Relaxed surfaces of CdTe4Bi6 (P-3m1)

Miller indices refer to the conventional cell with roughly a = 4.4 Å, c = 22.2 Å. A slab's termination, or an adsorbate's site, needn't be the most stable one. Unless it was free, the lattice is the bulk crystal's, which may come from another functional.

A (0001) slab (6 Bi, 1 Cd and 4 Te atoms), relaxed in r2SCAN+rVV10 with the first 6 atoms held:
11
Lattice="4.4004 0 0 -2.2002 3.8108 0 0 0 34.2384" pbc="T T F"
Cd 0 0 12.642
Te 0 2.541 14.299
Bi 2.2 1.27 16.345
Te 0 0 18.055
Bi 0 2.541 20.687
Bi 2.2 1.27 22.366
Te 0 0 7.254
Bi 0 2.541 8.936
Te 2.2 1.27 10.999
Bi 0 2.541 25.373
Bi 2.2 1.27 27.051

A (0001) slab (6 Bi, 1 Cd and 4 Te atoms), relaxed in r2SCAN+rVV10:
11
Lattice="4.4004 0 0 -2.2002 3.8108 0 0 0 33.9078" pbc="T T F"
Bi 0 2.541 7.18
Bi 2.2 1.27 8.845
Te 0 0 11.544
Bi 0 2.541 13.248
Te 2.2 1.27 15.299
Cd 0 0 16.954
Te 0 2.541 18.608
Bi 2.2 1.27 20.66
Te 0 0 22.364
Bi 0 2.541 25.062
Bi 2.2 1.27 26.728
